Relaxed structures: amorphous SiO2/HfO2 with an oxide layer of 75% Ho and 25% Dy

Each slab has the added oxide between SiO2 below and HfO2 above. Learned potentials melted, quenched and relaxed it. DFT then relaxed only its middle, for up to 12 steps.

A slab (Dy2Hf24Ho6O108Si24), relaxed in r2SCAN:
164
Lattice="10.5 0 0 0 10.5 0 0 0 29" pbc="T T F"
O 4.412 6.795 5.128
O 7.144 5.593 5.229
O 6.762 8.245 5.267
O 9.366 8.758 5.276
O 7.743 0.365 5.462
O 1.712 7.989 5.458
Si 6.051 6.814 5.643
O 9.973 4.476 5.71
O 1.966 5.513 5.664
Si 2.872 6.86 5.848
Si 7.913 9.271 5.856
O 7.751 3.126 6.007
Si 8.308 4.665 6.032
O 5.55 1.588 6.137
Si 0.274 8.526 6.096
Si 7.18 1.645 6.337
Si 0.908 4.649 6.569
O 0.64 10.018 6.587
O 3.124 0.401 6.688
O 1.903 3.441 7.092
Si 4.538 0.977 7.255
O 5.881 6.712 7.254
O 10.245 7.582 7.295
O 8.402 5.485 7.43
O 3.268 7.054 7.426
O 7.734 9.245 7.505
Si 1.796 0.036 7.558
O 4.245 4.676 7.63
O 7.498 1.3 7.915
O 0.429 5.288 8.002
Si 4.544 6.226 8.013
Si 3.195 3.532 8.104
Si 9.655 6.299 8.08
O 5.365 10.351 8.106
O 4.045 2.17 8.213
O 1.057 1.199 8.452
Si 6.973 10.341 8.464
O 2.264 9.379 8.603
O 2.369 3.334 9.557
O 4.682 6.427 9.601
O 9.384 6.673 9.591
Si 1.381 2.04 9.801
O 7.121 10.074 10.026
Si 2.376 9.721 10.195
O 10.457 2.465 10.414
O 2.09 0.786 10.696
O 1.252 8.741 10.788
O 9.218 8.888 10.985
O 3.755 9.332 10.975
Si 4.134 6.14 11.092
O 2.52 6.37 11.105
Si 9.213 7.249 11.081
Si 8.057 9.92 11.362
O 4.497 4.632 11.508
O 8.526 0.968 11.673
Si 1.508 7.463 11.75
Si 9.629 2.214 11.811
O 7.908 6.722 11.765
O 0.045 6.876 12.019
O 8.743 3.552 12.106
O 4.758 7.233 12.186
Si 3.928 8.633 12.455
O 7.277 9.453 12.702
O 0.237 1.79 12.864
Si 4.964 3.971 12.925
O 5.088 2.389 13.01
O 2.391 8.189 12.952
O 6.418 4.67 13.244
Ho 1.738 0.579 13.531
Si 7.924 3.919 13.489
Ho 6.571 0.91 13.571
O 4.434 9.644 13.573
Ho 7.379 7.048 13.774
O 3.846 4.547 14.03
O 7.757 2.532 14.243
O 8.579 5.184 14.25
O 2.664 2.236 14.477
O 1.069 4.554 14.461
Si 2.438 3.823 14.712
O 0.371 10.098 14.736
O 8.785 7.603 15.444
O 5.977 0.509 15.542
O 5.997 7.3 15.463
Ho 10.119 5.574 15.727
Ho 4.73 9.182 15.795
Dy 4.541 2.088 16.094
Dy 4.596 5.677 16.14
O 0.825 7.325 16.137
Hf 10.199 8.932 16.055
O 5.899 3.862 16.321
O 2.896 4.016 16.263
O 3.194 0.111 16.478
O 3.438 7.605 16.514
O 8.566 5.354 17.415
Ho 7.449 7.408 17.39
O 8.768 9.491 17.473
O 8.423 2.164 17.841
O 0.739 5.434 17.84
O 6.018 9.235 17.788
O 0.937 9.254 17.83
O 0.817 2.161 17.945
Hf 7.152 3.874 17.933
O 5.962 5.828 17.948
Hf 2.021 7.231 17.863
O 5.912 1.918 17.956
O 3.341 2.234 18.002
Hf 2.12 0.538 18.126
O 3.281 5.589 18.08
Hf 7.368 0.435 18.195
Hf 2.156 3.875 18.35
O 8.881 7.431 19.162
O 3.551 7.693 19.295
O 3.625 0.223 19.444
Hf 9.874 2.198 19.405
Hf 9.86 5.628 19.369
Hf 10.03 9.149 19.426
Hf 4.7 2.138 19.536
Hf 4.721 5.769 19.519
Hf 4.921 9.09 19.527
O 8.82 0.358 19.634
O 8.781 3.948 19.587
O 3.571 3.893 19.831
O 6.08 3.886 19.762
O 0.845 7.383 19.8
O 0.862 0.364 19.887
O 6.175 0.379 19.938
O 0.811 3.886 19.919
O 6.046 7.409 19.998
O 4.953 2.146 21.579
O 10.207 2.144 21.555
O 4.952 5.645 21.578
O 10.206 5.643 21.555
O 4.952 9.144 21.579
O 10.205 9.143 21.555
O 2.235 2.138 21.764
O 7.48 2.147 21.763
O 2.234 5.639 21.762
O 7.479 5.644 21.763
O 2.235 9.14 21.765
O 7.477 9.145 21.765
Hf 1.12 0.389 22.043
Hf 1.12 3.889 22.04
Hf 1.12 7.39 22.04
Hf 6.365 0.396 22.06
Hf 6.365 3.894 22.061
Hf 6.365 7.394 22.061
Hf 8.957 2.144 23.143
Hf 8.957 5.643 23.142
Hf 8.956 9.143 23.143
Hf 3.7 2.138 23.162
Hf 3.699 5.639 23.16
Hf 3.7 9.138 23.162
O 4.995 0.393 23.535
O 10.248 0.394 23.511
O 4.996 3.892 23.536
O 10.251 3.89 23.511
O 4.996 7.39 23.535
O 10.249 7.394 23.51
O 2.552 0.388 23.583
O 7.809 0.397 23.578
O 2.552 3.889 23.578
O 7.811 3.896 23.579
O 2.552 7.388 23.578
O 7.81 7.393 23.577

A slab (Dy2Hf24Ho6O108Si24), relaxed in r2SCAN:
164
Lattice="10.5 0 0 0 10.5 0 0 0 29" pbc="T T F"
O 4.008 6.889 5.178
O 0.987 2.714 5.316
O 1.86 5.415 5.304
O 1.375 8.033 5.362
O 0.278 0.039 5.508
O 5.607 4.732 5.548
O 6.736 7.254 5.563
O 9.162 8.438 5.716
Si 2.464 6.873 5.774
O 5.872 1.86 5.899
Si 0.933 4.253 5.937
Si 5.41 6.345 5.872
O 9.908 4.815 6.043
Si 0.179 8.973 6.015
Si 1.073 1.298 6.168
O 6.916 9.828 6.161
O 2.594 0.757 6.389
Si 6.163 3.413 6.365
O 7.766 3.491 6.384
Si 7.649 8.38 6.354
Si 6.219 0.589 6.896
Si 8.824 4.387 7.183
O 2.664 7.051 7.395
O 1.383 4.031 7.467
O 5.21 6.527 7.471
O 4.829 0.07 7.592
O 0.377 8.959 7.613
O 0.527 1.597 7.697
Si 3.307 0.58 7.844
O 5.564 3.476 7.866
O 8.032 5.595 7.863
O 7.292 1.156 8.008
O 7.77 8.082 7.964
Si 3.836 6.4 8.322
Si 0.557 3.048 8.446
O 9.531 3.603 8.424
O 3.46 4.846 8.444
O 3.392 2.081 8.466
Si 4.21 3.451 8.73
O 2.446 10.055 8.806
Si 7.938 6.817 8.934
Si 1.088 9.232 9.03
Ho 8.79 0.826 9.358
O 4.136 7.153 9.708
O 1.327 7.805 9.745
O 9.273 7.096 9.793
O 6.719 6.668 9.948
O 0.056 10.068 9.947
O 0.995 2.933 9.986
O 4.523 3.24 10.328
O 0.562 5.38 10.383
Si 0.205 6.919 10.52
Si 5.419 7.256 10.741
O 5.663 0.873 10.893
O 8.02 9.955 10.918
O 8.736 2.12 10.961
Si 0.942 4.059 11.219
O 5.66 8.799 11.18
Si 4.572 1.977 11.403
Si 6.511 10.125 11.507
O 3.123 1.192 11.604
O 2.297 4.232 11.973
O 5.141 6.378 12.017
O 0.155 7.494 12.033
Ho 10.047 9.564 12.039
O 0.362 1.225 12.306
Si 9.558 2.273 12.298
O 10.247 3.735 12.318
Si 1.974 0.847 12.736
O 5.096 2.724 12.734
Dy 4.106 4.803 12.874
O 1.667 9.758 12.963
O 6.729 10.447 13.104
O 8.58 1.815 13.565
O 2.345 1.877 13.921
Si 7.938 0.359 14.13
Dy 1.376 7.526 14.081
O 9.11 9.742 14.122
O 2.924 6.073 14.54
Ho 6.11 2.578 14.74
O 5.007 4.38 14.821
O 9.868 6.881 14.798
O 7.256 0.677 15.534
O 4.47 1.402 15.464
Si 2.91 1.798 15.46
Hf 9.397 8.526 15.945
O 1.039 8.393 15.956
O 1.95 0.697 16.096
Hf 3.682 5.065 16.082
Ho 8.668 5.566 16.123
O 2.621 3.294 16.182
O 7.374 3.764 16.167
O 7.552 7.639 16.165
O 9.873 9.907 17.427
Ho 6.122 0.413 17.491
O 10.281 5.074 17.608
O 2.399 5.561 17.611
O 5.037 5.559 17.567
O 10.45 2.277 17.742
O 5.138 2.476 17.737
O 9.562 7.467 17.706
O 5.047 8.889 17.681
Hf 1.049 0.462 17.795
Ho 1.313 7.44 17.941
O 7.569 5.694 17.992
Hf 6.721 3.764 18.134
Hf 6.686 7.599 18.112
Hf 1.335 3.77 18.175
O 7.57 1.833 18.425
O 2.199 9.483 18.522
O 7.476 9.459 18.451
O 2.309 1.838 18.641
Hf 9.198 5.764 19.337
Hf 9.247 8.993 19.301
Hf 9.266 2.248 19.374
Hf 4.056 2.32 19.415
Hf 3.978 5.68 19.356
Hf 3.963 8.999 19.363
O 2.857 7.285 19.521
O 4.918 0.407 19.646
O 2.853 4.03 19.561
O 8.175 3.967 19.587
O 10.294 0.388 19.782
O 5.397 3.973 19.84
O 5.356 7.359 19.792
O 8.006 7.398 19.755
O 0.175 3.877 19.853
O 0.125 7.398 19.862
O 4.165 2.151 21.497
O 9.415 2.154 21.486
O 4.165 5.65 21.497
O 9.419 5.656 21.483
O 4.161 9.158 21.497
O 9.415 9.165 21.483
O 1.447 2.155 21.688
O 6.693 2.152 21.691
O 1.447 5.653 21.685
O 6.693 5.656 21.683
O 1.444 9.157 21.69
O 6.691 9.155 21.684
Hf 0.33 0.407 21.971
Hf 5.576 0.404 21.98
Hf 0.332 3.903 21.968
Hf 5.579 3.903 21.977
Hf 0.334 7.405 21.966
Hf 5.578 7.404 21.978
Hf 2.916 2.152 23.083
Hf 8.17 2.153 23.073
Hf 2.915 5.65 23.081
Hf 8.169 5.656 23.068
Hf 2.914 9.154 23.084
Hf 8.168 9.156 23.069
O 9.464 0.407 23.446
O 9.463 3.906 23.439
O 9.466 7.408 23.436
O 1.769 0.405 23.504
O 4.212 0.403 23.459
O 7.022 0.402 23.502
O 1.768 3.904 23.504
O 4.213 3.9 23.453
O 7.024 3.908 23.499
O 1.771 7.402 23.499
O 4.213 7.403 23.453
O 7.024 7.406 23.497

A slab (Dy2Hf24Ho6O108Si24), relaxed in r2SCAN:
164
Lattice="10.5 0 0 0 10.5 0 0 0 29" pbc="T T F"
O 7.545 0.778 5.115
O 10.329 0.141 5.232
O 1.851 8.677 5.343
O 4.796 1.503 5.459
O 2.276 0.732 5.609
O 6.737 3.185 5.627
O 2.401 5.958 5.561
Si 8.825 0.057 5.844
O 4.416 7.71 5.845
O 8.548 8.969 5.839
Si 6.364 1.635 5.872
Si 1.202 10.078 5.937
O 6.147 5.694 6.039
Si 2.773 7.508 5.997
O 2.776 3.269 6.119
Si 3.366 1.736 6.226
Si 2.027 4.667 6.529
O 0.393 4.509 6.575
Si 6.69 4.343 6.74
O 9.346 6.672 6.78
Si 5.548 6.995 6.801
Si 8.456 7.984 7.105
O 8.212 4.478 7.283
O 6.854 7.806 7.313
O 8.913 0.657 7.376
Si 9.656 5.201 7.391
O 6.475 1.238 7.455
O 0.888 9.844 7.527
O 2.497 7.604 7.596
O 3.584 1.217 7.742
O 5.593 3.934 7.882
O 2.55 5.073 8.017
O 4.798 6.534 8.161
Si 7.773 1.135 8.438
O 9.142 8.653 8.409
Si 3.217 6.475 8.507
Si 0.05 9.358 8.829
O 10.115 5.268 8.938
Si 3.504 1.818 9.235
O 8.458 2.365 9.202
O 3.885 3.369 9.546
Si 5.393 3.961 9.516
O 7.257 10.459 9.497
O 2.001 1.504 9.805
O 0.878 8.315 9.8
O 10.117 10.491 9.916
O 4.539 1.023 10.147
O 2.991 6.497 10.072
O 6.737 7.711 10.166
O 5.668 5.351 10.257
O 6.375 3.009 10.392
Si 10.102 5.083 10.524
Si 6.788 9.289 10.543
Si 7.965 2.982 10.629
O 8.683 4.407 10.892
O 0.827 4.137 11.002
Si 6.146 6.572 11.222
O 5.308 9.454 11.165
O 10.251 6.485 11.349
Si 0.671 7.869 11.345
Si 2.002 1.276 11.397
Si 4.539 0.292 11.591
Si 3.228 6.588 11.665
Hf 9.423 0.218 11.824
O 7.801 9.459 11.808
O 2.929 0.037 11.911
O 8.397 2.045 11.857
O 4.74 6.978 11.981
O 2.728 2.589 12.066
O 2.077 7.636 12.116
O 0.677 1.149 12.285
Si 1.843 3.944 12.257
O 7.254 6.332 12.338
O 10.298 8.834 12.302
O 2.859 5.181 12.396
O 5.169 1.018 12.837
Ho 8.502 7.723 13.303
O 1.012 3.632 13.6
O 8.99 0.513 13.806
Ho 6.824 0.511 14.06
Ho 9.358 2.819 14.214
O 6.925 8.769 14.245
Dy 1.886 1.106 14.41
O 7.213 2.779 14.809
O 9.835 4.557 15.476
O 8.891 7.507 15.557
O 0.125 1.753 15.66
Ho 1.528 4.177 15.715
O 2.835 10.321 15.686
O 2.756 2.424 15.906
O 6.603 10.489 16.123
Hf 7.26 8.537 16.155
O 2.648 5.879 16.337
Hf 6.613 3.312 16.58
O 5.978 7.265 16.88
O 5.205 2.008 17.093
Dy 9.687 6.011 17.091
Hf 3.254 0.945 17.213
Ho 9.849 0.81 17.458
O 7.914 2.075 17.456
O 7.872 4.627 17.73
O 0.945 4.577 17.833
O 5.194 4.577 17.774
O 8.159 9.773 17.856
O 1.366 0.056 18.028
O 4.692 10.151 18.034
Hf 6.478 0.659 18.087
Hf 2.337 6.075 18.189
O 0.747 7.355 18.291
Hf 6.496 6.102 18.412
O 8.326 7.1 18.445
O 3.125 2.297 18.93
O 3.171 7.718 19.042
O 9.822 2.112 19.182
Hf 4.687 3.465 19.43
Hf 1.326 9.036 19.35
O 6.375 2.285 19.482
Ho 1.158 3.242 19.514
Hf 8.277 3.414 19.488
Hf 8.098 8.69 19.585
Hf 4.622 8.905 19.587
O 6.186 7.59 19.721
O 3.008 4.83 19.848
O 9.936 9.616 19.912
O 6.535 10.079 19.942
O 9.783 4.648 20.02
O 6.46 4.796 20.051
O 2.955 10.024 20.108
O 8.183 3.573 21.65
O 1.172 8.823 21.647
O 4.682 8.821 21.647
O 8.192 8.823 21.647
O 1.179 3.571 21.654
O 4.681 3.571 21.652
O 1.18 0.85 21.841
O 4.681 0.847 21.843
O 8.183 0.85 21.838
O 1.178 6.097 21.843
O 4.679 6.096 21.844
O 8.18 6.099 21.839
Hf 2.927 4.982 22.137
Hf 6.43 4.983 22.134
Hf 9.928 4.98 22.134
Hf 2.928 10.236 22.13
Hf 6.433 10.234 22.128
Hf 9.931 10.231 22.132
Hf 1.18 2.316 23.236
Hf 4.681 2.318 23.233
Hf 8.183 2.317 23.232
Hf 1.177 7.57 23.231
Hf 4.68 7.569 23.23
Hf 8.182 7.569 23.23
O 2.93 3.611 23.609
O 6.432 3.611 23.605
O 9.926 3.609 23.608
O 2.926 8.862 23.598
O 6.433 8.861 23.598
O 9.931 8.86 23.61
O 2.93 1.17 23.657
O 6.432 1.169 23.657
O 9.93 1.166 23.659
O 2.928 6.422 23.659
O 6.43 6.421 23.657
O 9.927 6.417 23.659

A slab (Dy2Hf24Ho6O108Si24), relaxed in r2SCAN:
164
Lattice="10.5 0 0 0 10.5 0 0 0 29" pbc="T T F"
O 3.939 5.173 5.234
O 6.318 6.711 5.211
O 8.316 8.392 5.389
O 9.181 1.003 5.531
O 1.421 1.264 5.465
O 1.202 4.577 5.529
O 3.978 0.631 5.666
O 8.992 4.563 5.727
O 10.44 6.802 5.737
O 5.67 9.144 5.697
O 0.269 9.429 5.665
O 6.534 1.057 5.89
Si 5.37 5.598 5.902
Si 0.126 0.5 6.048
Si 6.825 8.054 5.972
O 6.305 4.277 6.059
Si 2.709 4.539 6.122
Si 9.786 8.22 6.096
Si 10.389 5.257 6.21
Si 5.329 0.082 6.34
Si 2.78 1.459 6.334
O 3.137 3.019 6.419
Si 7.97 1.132 6.612
Si 7.769 4.099 6.717
O 8.038 2.604 7.247
O 4.993 6.322 7.303
O 2.613 5.385 7.506
O 7.034 8.044 7.601
O 0.086 0.824 7.661
O 9.595 8.329 7.711
O 8.042 10.459 7.724
O 2.591 0.856 7.835
O 10.423 5.112 7.844
O 5.168 0.045 7.963
O 7.86 4.992 8.067
Si 3.793 6.082 8.346
Si 8.206 8.943 8.29
Si 1.27 0.757 8.762
Si 9.235 4.966 8.936
O 3.111 7.395 8.95
O 1.102 9.82 9.466
Si 4.872 0.289 9.574
O 4.504 5.279 9.593
O 9.53 6.361 9.779
O 1.371 1.921 9.874
O 9.247 3.69 9.907
O 8.213 8.65 9.909
O 3.943 9.56 10.007
O 6.282 0.26 10.297
O 3.916 1.476 10.256
Si 3.432 8.12 10.351
Si 9.252 7.605 10.726
Si 2.477 1.601 11.041
Si 1.156 9.462 11.041
Si 4.87 5.774 11.104
O 4.533 7.347 11.199
O 9.147 1.271 11.252
Si 8.846 2.856 11.267
O 2.105 8.183 11.267
O 10.188 8.814 11.386
O 7.193 2.924 11.48
O 6.41 5.803 11.612
Ho 7.699 10.248 11.677
O 1.825 0.25 11.78
O 3.913 4.981 12.107
O 8.672 6.984 12.069
O 2.513 2.74 12.166
O 9.465 3.677 12.524
Si 7.216 6.705 12.728
Si 6.551 2.465 12.887
O 4.981 2.78 12.961
Si 3.615 3.641 12.957
O 6.755 8.198 13.171
O 6.778 0.886 13.261
O 7.4 5.797 14.052
O 7.259 3.171 14.161
O 3.151 4.068 14.418
Hf 9.074 4.34 14.352
O 10.378 5.86 14.608
O 0.118 3.158 15.169
O 0.432 9.894 15.236
Ho 6.408 8.095 15.392
O 5.106 9.833 15.404
Dy 6.565 1.013 15.557
Ho 6.077 4.602 15.589
Ho 1.528 4.829 15.553
Ho 10.473 7.821 15.653
Hf 0.45 1.246 15.814
O 4.916 6.514 15.779
O 5.296 2.709 15.993
O 8.825 1.411 16.226
O 8.19 4.209 16.303
O 2.013 7.024 16.252
O 8.425 7.033 16.32
O 7.634 9.635 16.441
O 2.322 1.428 16.558
Dy 3.539 10.021 16.836
Hf 3.636 6.446 17.387
O 2.524 4.623 17.507
Ho 3.886 2.846 17.618
O 10.409 4.749 17.685
O 5.104 4.831 17.692
O 4.946 0.863 17.782
O 10.472 1.234 17.822
Hf 9.04 3.008 17.752
O 4.532 8.235 17.826
O 10.049 8.333 17.815
Hf 8.771 10.253 17.902
Hf 8.846 6.218 18.054
O 7.808 1.582 18.553
O 7.951 4.393 18.824
O 2.033 9.888 18.823
O 7.139 6.774 18.916
O 2.093 6.636 19.073
O 7.25 9.695 19.145
Hf 1.203 4.651 19.239
O 2.274 2.816 19.343
Hf 6.069 0.995 19.39
Hf 1.14 1.161 19.442
Hf 6.116 4.877 19.389
Hf 0.886 8.255 19.355
Hf 5.802 8.252 19.385
O 5.23 2.945 19.679
O 10.225 2.991 19.723
O 10.075 6.481 19.783
O 10.113 10.034 19.849
O 4.814 6.44 19.877
O 4.817 9.96 19.962
O 0.802 1.208 21.482
O 6.053 1.209 21.484
O 0.803 4.717 21.479
O 6.053 4.714 21.483
O 0.804 8.215 21.481
O 6.053 8.215 21.483
O 3.525 1.218 21.677
O 8.775 1.219 21.677
O 3.526 4.717 21.678
O 8.774 4.718 21.676
O 3.525 8.217 21.676
O 8.777 8.216 21.677
Hf 4.64 2.968 21.97
Hf 9.888 2.969 21.966
Hf 4.64 6.469 21.967
Hf 9.891 6.467 21.964
Hf 4.641 9.967 21.966
Hf 9.891 9.968 21.964
Hf 2.055 1.215 23.066
Hf 7.305 1.215 23.068
Hf 2.054 4.716 23.066
Hf 7.305 4.717 23.068
Hf 2.055 8.216 23.066
Hf 7.307 8.216 23.067
O 0.762 2.969 23.435
O 6.012 2.966 23.441
O 0.761 6.469 23.438
O 6.012 6.471 23.439
O 0.761 9.967 23.438
O 6.013 9.968 23.439
O 3.203 2.966 23.494
O 8.453 2.968 23.493
O 3.203 6.466 23.491
O 8.454 6.465 23.492
O 3.202 9.967 23.49
O 8.453 9.966 23.49

A slab (Dy2Hf24Ho6O108Si24), relaxed in r2SCAN:
164
Lattice="10.5 0 0 0 10.5 0 0 0 29" pbc="T T F"
O 1.486 5.811 5.085
O 2.027 2.975 5.341
O 1.448 0.438 5.379
O 0.643 8.482 5.442
O 9.312 0.175 5.76
O 3.98 1.221 5.757
O 10.128 4.132 5.838
Si 1.259 4.335 5.799
O 6.756 0.891 5.922
Si 1.515 7.2 5.995
O 5.111 9.277 6.003
Si 0.287 9.986 6.001
Si 2.407 1.551 6.075
O 3.102 7.544 6.208
Si 5.26 0.381 6.328
Si 8.188 0.898 6.734
Si 4.492 8.036 6.886
O 7.865 5.227 7.015
O 8.543 2.497 7.061
Si 9.067 4.085 7.094
O 5.612 6.841 7.082
O 1.867 4.511 7.302
O 0.76 6.857 7.401
O 0.387 9.993 7.625
O 2.063 1.444 7.705
O 5.217 0.581 7.928
Si 6.961 6.324 7.881
O 8.077 10.421 8.08
Si 0.943 5.465 8.222
O 10.018 4.666 8.345
O 7.754 7.709 8.313
O 4.125 8.691 8.343
Si 0.948 0.635 8.626
O 10.286 1.693 8.954
Si 4.861 9.972 9.036
Si 7.778 9.157 9.056
O 6.527 5.679 9.333
O 1.661 5.808 9.59
O 6.259 9.389 9.66
O 1.557 0.013 9.965
O 8.89 9.101 10.232
Si 9.999 2.456 10.324
O 8.533 3.142 10.325
O 4.069 10.483 10.363
O 0.603 3.528 10.747
Si 6.612 6.005 10.947
Si 2.642 0.537 11.062
Si 1.474 6.465 11.051
O 0.012 7.149 11.148
O 2.559 2.128 11.217
O 7.844 6.998 11.218
Si 9.13 7.976 11.417
O 9.936 1.332 11.523
O 2.7 7.386 11.455
O 5.228 6.549 11.576
Si 7.713 3.245 11.707
O 6.627 2.065 11.792
O 6.983 4.652 11.794
Si 1.744 3.437 11.98
O 1.707 5.188 12.098
Dy 4.455 8.664 12.117
O 2.619 10.213 12.441
O 6.108 10.058 12.526
O 9.142 8.567 12.901
Si 6.212 1.075 12.988
Si 10.04 1.894 13.036
O 3.153 3.68 12.951
O 8.729 3.008 13.056
O 0.843 2.814 13.23
Ho 3.685 5.898 13.152
O 4.759 1.621 13.588
O 3.253 7.955 13.878
O 10.158 0.553 13.951
Si 4.149 3.067 14.031
O 5.766 7.883 14.037
O 5.179 4.325 14.124
Dy 7.537 9.237 14.212
O 7.14 1.01 14.3
Ho 1.731 9.351 14.36
Ho 8.173 3.684 15.324
O 3.586 2.762 15.511
O 3.697 6.102 15.513
Si 9.954 0.669 15.636
Hf 4.598 8.061 15.615
O 3.482 9.844 15.62
O 9.702 2.244 15.778
Ho 5.087 0.963 15.936
O 7.202 5.555 15.854
O 8.871 9.993 15.932
O 0.971 0.254 16.156
O 6.394 2.917 16.158
Hf 5.271 4.894 16.168
O 6.169 9.468 16.161
O 1.503 8.005 16.297
O 1.072 4.701 17.238
O 5.595 6.917 17.186
Ho 2.279 2.889 17.41
Hf 2.185 6.356 17.372
O 3.421 0.917 17.642
O 8.597 4.292 17.595
O 3.68 4.616 17.611
Hf 2.221 9.68 17.553
O 3.493 8.092 17.715
O 8.395 7.947 17.774
Hf 7.462 9.816 17.763
O 6.076 1.018 17.868
O 8.575 1.047 17.899
O 6.158 4.439 18.028
Hf 7.4 6.125 17.959
Hf 7.267 2.688 18.287
O 0.684 2.397 18.8
O 0.805 6.795 18.774
O 0.562 9.746 18.764
Ho 10.202 4.453 19.052
O 5.99 9.384 19.113
Hf 4.606 0.983 19.333
Hf 9.956 0.969 19.337
Hf 4.771 7.821 19.3
Hf 9.821 7.998 19.278
Hf 4.705 4.51 19.404
O 3.394 2.724 19.643
O 6.048 6.281 19.6
O 5.894 2.678 19.732
O 3.381 6.165 19.703
O 8.761 6.216 19.654
O 8.655 9.721 19.739
O 3.376 9.77 19.731
O 8.698 2.716 19.792
O 4.544 0.96 21.409
O 9.791 0.97 21.397
O 4.548 4.462 21.407
O 9.793 4.467 21.401
O 4.548 7.955 21.412
O 9.796 7.964 21.402
O 2.018 0.955 21.593
O 7.264 0.97 21.601
O 2.018 4.455 21.595
O 7.266 4.472 21.606
O 2.022 7.954 21.6
O 7.266 7.967 21.604
Hf 3.134 2.707 21.887
Hf 8.38 2.719 21.886
Hf 3.136 6.203 21.89
Hf 8.382 6.218 21.89
Hf 3.134 9.706 21.892
Hf 8.379 9.719 21.884
Hf 0.544 0.957 22.981
Hf 5.796 0.965 22.995
Hf 0.545 4.455 22.985
Hf 5.795 4.465 22.997
Hf 0.546 7.956 22.986
Hf 5.797 7.962 22.999
O 1.693 2.704 23.408
O 4.501 2.715 23.364
O 6.944 2.716 23.417
O 9.752 2.715 23.357
O 1.691 6.202 23.409
O 4.498 6.207 23.372
O 6.943 6.219 23.423
O 9.75 6.213 23.363
O 1.689 9.705 23.409
O 4.498 9.712 23.37
O 6.941 9.716 23.414
O 9.748 9.719 23.355

A slab (Dy2Hf24Ho6O108Si24), relaxed in r2SCAN:
164
Lattice="10.5 0 0 0 10.5 0 0 0 29" pbc="T T F"
O 3.78 10.468 5.114
O 1.109 0.936 5.193
O 9.047 0.356 5.403
O 6.567 9.819 5.373
O 8.426 7.992 5.531
Si 2.573 0.771 5.874
Si 8.095 9.594 5.905
Si 10.237 1.318 6.028
O 10.096 2.97 6.038
O 6.473 6.124 6.03
Si 5.128 10.182 6.038
O 3.135 2.263 6.212
O 8.878 5.301 6.277
Si 7.968 6.648 6.387
O 5.051 3.951 6.557
O 5.435 1.147 6.72
O 4.681 8.892 6.923
Si 4.541 2.48 7.008
Si 9.962 4.317 7
Si 5.628 5.337 7.18
O 0.673 5.413 7.28
O 2.347 10.496 7.309
O 8.275 9.634 7.518
O 10.433 0.871 7.582
O 2.32 7.533 7.698
O 4.578 6.407 7.788
Si 3.906 7.888 7.937
O 7.896 7.128 7.956
Si 0.96 6.769 8.174
O 10.276 7.886 8.161
Si 1.273 0.52 8.414
O 9.624 3.639 8.447
O 6.603 4.826 8.379
Si 8.754 8.41 8.47
O 4.354 2.448 8.615
O 1.84 1.944 8.97
O 4.004 8.474 9.449
Si 3.117 2.702 9.604
O 2.768 4.269 9.715
O 1.186 6.299 9.73
O 0.708 10.353 9.809
O 8.442 8.923 9.901
Si 9.576 3.425 10.024
Si 6.861 4.949 9.979
O 9.453 1.856 10.416
O 6.814 6.524 10.416
O 8.356 4.43 10.473
Si 1.657 5.036 10.633
O 0.368 4.014 10.799
O 5.866 4.059 10.886
Si 10.436 0.676 11.043
O 3.405 2.133 11.078
Si 3.873 8.733 11.052
Si 8.845 8.632 11.412
O 4.55 10.192 11.354
O 9.601 7.302 11.719
Si 6.415 7.216 11.843
O 4.83 7.546 11.768
O 2.508 8.594 11.829
O 9.453 10.088 11.85
Si 4.198 1.112 12.086
O 7.307 8.62 12.104
O 0.846 1.267 12.188
O 2.136 5.139 12.164
O 5.664 1.792 12.331
Si 5.856 3.44 12.429
Dy 8.866 5.62 12.827
O 7.434 3.443 12.934
O 6.778 6.207 12.998
Ho 1.483 2.965 13.306
O 4.699 4.14 13.265
O 3.27 1.003 13.378
O 9.886 3.767 13.462
Ho 3.657 6.214 13.528
Ho 7.715 10.445 13.629
Dy 2.416 9.477 13.88
Si 8.543 3.132 14.155
O 1.746 7.334 14.335
O 8.867 1.58 14.407
O 4.238 8.398 14.362
O 9.632 6.564 14.642
O 9.107 9.398 14.865
O 6.336 0.323 15.063
O 1.322 5.005 15.202
Si 0.678 6.497 15.181
O 1.14 2.265 15.322
O 7.939 4.029 15.335
O 4.669 5.909 15.388
O 6.957 7.248 15.717
O 1.507 9.781 15.869
Hf 5.052 7.841 16.038
Ho 10.252 0.661 16.126
Hf 8.709 7.891 16.135
Ho 6.172 4.708 16.325
O 0.273 7.208 16.693
Hf 1.355 3.681 16.783
Hf 6.694 0.816 16.897
O 3.368 7.518 17.142
O 8.547 1.765 17.183
O 5.61 2.592 17.207
O 8.195 9.607 17.246
O 5.353 9.617 17.272
O 10.222 4.516 17.535
Hf 1.746 8.692 17.516
O 2.873 4.553 17.659
O 5.557 6.251 17.914
O 0.731 2.141 18.036
O 8.328 6.65 18.066
O 0.152 9.884 18.23
Hf 9.22 2.991 18.655
Hf 3.497 6.13 18.697
O 2.85 9.86 18.686
O 7.321 3.755 18.905
Hf 10.2 6.28 18.906
O 1.629 6.938 18.916
O 6.673 0.715 19.025
Hf 4.995 9.807 19.223
Hf 8.643 9.818 19.166
Hf 5.587 2.809 19.265
Hf 6.729 6.719 19.42
O 6.913 8.621 19.446
Ho 1.373 0.698 19.533
O 9.482 1.148 19.8
O 4.265 1.217 19.807
O 4.54 4.546 19.762
O 4.481 7.846 19.784
O 9.536 8.074 19.817
O 9.636 4.658 19.877
O 0.472 2.846 21.43
O 5.725 2.847 21.436
O 0.475 6.343 21.429
O 5.724 6.348 21.437
O 0.474 9.844 21.43
O 5.727 9.844 21.435
O 3.199 2.849 21.632
O 8.445 2.848 21.624
O 3.197 6.35 21.631
O 8.447 6.35 21.623
O 8.449 9.848 21.625
O 3.197 9.851 21.632
Hf 4.313 1.099 21.924
Hf 9.562 1.099 21.912
Hf 4.313 4.601 21.921
Hf 9.562 4.598 21.91
Hf 4.311 8.101 21.923
Hf 9.563 8.098 21.911
Hf 1.726 2.848 23.017
Hf 6.979 2.846 23.018
Hf 1.725 6.346 23.017
Hf 6.98 6.348 23.018
Hf 1.724 9.847 23.018
Hf 6.981 9.845 23.018
O 0.433 1.098 23.386
O 2.873 1.099 23.448
O 5.687 1.097 23.393
O 8.128 1.097 23.44
O 0.432 4.599 23.385
O 2.873 4.599 23.445
O 5.685 4.601 23.393
O 8.126 4.598 23.437
O 0.431 8.098 23.386
O 2.871 8.099 23.446
O 5.685 8.103 23.393
O 8.128 8.097 23.441
